Relaxed structures from a DFT study of the aqueous cleavage of the Si-N bond of Si(NH2)2(OH)-N(SiH3)2 (a cluster model of silicon nitride) by OH⁻; 3 further explicit waters

They can include metastable forms and fragments. Learned potentials proposed many of the starting structures.

The reactants' complex (18 H, 3 N, 5 O and 3 Si atoms, charge -1, singlet), relaxed in B3LYP-D4 in a continuum of water:
29
pbc="F F F"
N 1.571 0.754 1.264
Si 0.175 0.047 0.544
N -0.089 -1.38 1.513
O 0.213 -0.39 -0.998
N -1.075 1.274 0.729
Si -2.147 1.556 -0.603
Si -1.174 2.148 2.223
O 2.177 -2.047 -1.671
O -1.459 -2.234 -1.899
O 2.214 -2.984 1
O 1.218 1.258 -2.811
H 2.382 0.166 1.451
H 1.872 1.679 0.966
H -0.202 -1.235 2.517
H -0.837 -1.996 1.193
H 1.447 -1.4 -1.43
H -2.847 0.319 -1.037
H -1.465 2.13 -1.791
H -3.18 2.534 -0.173
H -0.908 1.248 3.374
H -0.209 3.277 2.302
H -2.537 2.718 2.38
H 2.933 -1.492 -1.913
H -0.846 -1.519 -1.552
H -2.343 -1.844 -1.833
H 2.332 -2.747 0.055
H 1.416 -2.452 1.258
H 0.557 1.953 -2.944
H 0.813 0.658 -2.116

The products' complex (18 H, 3 N, 5 O and 3 Si atoms, charge -1, singlet), relaxed in B3LYP-D4 in a continuum of water:
29
pbc="F F F"
N 2.944 -0.444 0.98
Si 1.527 0.395 0.413
N 0.822 1.023 1.854
O 1.863 1.8 -0.442
N -1.885 0.694 -0.671
Si -1.774 2.28 -1.325
Si -3.158 -0.055 0.209
O 0.681 -0.597 -0.516
O 0.865 -0.345 -3.129
O 1.768 -2.6 2.471
O -0.376 -2.693 0.625
H 3.609 0.091 1.541
H 3.463 -0.976 0.281
H 0.628 0.374 2.614
H 0.055 1.687 1.766
H 1.88 1.698 -1.405
H -3.136 2.756 -1.679
H -0.925 2.266 -2.546
H -1.181 3.281 -0.394
H -3.482 -1.404 -0.328
H -2.835 -0.234 1.652
H -4.366 0.802 0.106
H -0.978 0.183 -0.641
H 0.266 0.383 -3.352
H 0.788 -0.439 -2.129
H 2.24 -1.855 2.019
H 0.991 -2.753 1.888
H 0.024 -1.894 0.146
H -0.319 -3.423 -0.009

An intermediate (18 H, 3 N, 5 O and 3 Si atoms, charge -1, singlet), relaxed in B3LYP-D4 in a continuum of water:
29
pbc="F F F"
N -1.106 -1.332 0.332
Si -0.279 0.147 -0.191
N 0.839 1.02 0.877
O 1.163 -0.821 -0.727
N -0.545 0.772 -1.843
Si -2.131 1.296 -2.285
Si 0.79 0.867 -2.931
O -1.655 1.134 0.378
O -1.054 -1.616 3.137
O 1.386 -0.254 3.228
O 2.573 -1.995 1.294
H -2.121 -1.331 0.245
H -0.747 -2.222 -0.007
H 1.805 1.064 0.555
H 1.151 0.272 2.392
H 0.93 -1.554 -1.312
H -2.19 1.337 -3.778
H -2.512 2.663 -1.841
H -3.197 0.349 -1.869
H 0.412 1.772 -4.054
H 1.181 -0.423 -3.565
H 2.003 1.46 -2.311
H 0.531 1.959 1.121
H -1.069 -1.53 2.144
H -0.228 -1.148 3.378
H 2.067 -1.574 0.55
H 1.798 0.379 3.835
H 2.295 -1.48 2.077
H -2.088 0.791 1.171

An intermediate (18 H, 3 N, 5 O and 3 Si atoms, charge -1, singlet), relaxed in B3LYP-D4 in a continuum of water:
29
pbc="F F F"
N -0.071 -1.305 -1.298
Si -0.022 -0.655 0.32
N -2.151 -0.198 -0.102
O -0.614 -1.557 1.61
N 1.71 -1.037 0.678
Si 2.136 -2.605 1.243
Si 2.855 0.237 0.491
O 0.139 0.974 0.521
O -0.339 1.082 -2.944
O -3.022 2.974 0.873
O -1.159 2.659 -0.936
H -0.931 -1.701 -1.671
H 0.72 -1.886 -1.57
H -2.584 0.311 0.672
H -2.218 0.42 -0.915
H -1.565 -1.72 1.648
H 1.339 -3.662 0.565
H 1.955 -2.797 2.71
H 3.572 -2.882 0.963
H 2.744 0.936 -0.816
H 4.224 -0.355 0.543
H 2.826 1.271 1.561
H -2.746 -1.009 -0.296
H -0.657 1.714 -2.233
H -0.161 0.25 -2.445
H -2.655 2.565 1.67
H -2.294 2.864 0.171
H -0.638 3.474 -0.968
H -0.392 1.641 -0.046

An intermediate (18 H, 3 N, 5 O and 3 Si atoms, charge -1, singlet), relaxed in B3LYP-D4 in a continuum of water:
29
pbc="F F F"
N -1.241 -1.382 0.558
Si -0.581 0.24 0.383
N -2.383 0.591 -0.742
O -1.25 1.466 1.354
N 0.929 -0.051 1.396
Si 0.931 -0.676 2.99
Si 2.355 0.28 0.486
O 0.237 0.691 -0.94
O -0.668 -2.797 -1.848
O 0.657 -0.662 -3.068
O 0.026 3.128 -1.804
H -2.25 -1.517 0.579
H -0.809 -2.001 1.241
H -2.425 -0.016 -1.563
H -3.262 0.474 -0.231
H -0.642 1.732 2.058
H -0.194 -0.11 3.786
H 2.194 -0.368 3.713
H 0.758 -2.16 3.048
H 2.631 -0.606 -0.676
H 3.503 -0.005 1.417
H 2.572 1.695 0.087
H -2.367 1.552 -1.089
H -0.173 -2.123 -2.368
H -0.868 -2.32 -0.999
H 1.612 -0.818 -3.096
H 0.503 -0.123 -2.208
H 0.102 3.702 -1.028
H 0.103 2.184 -1.436
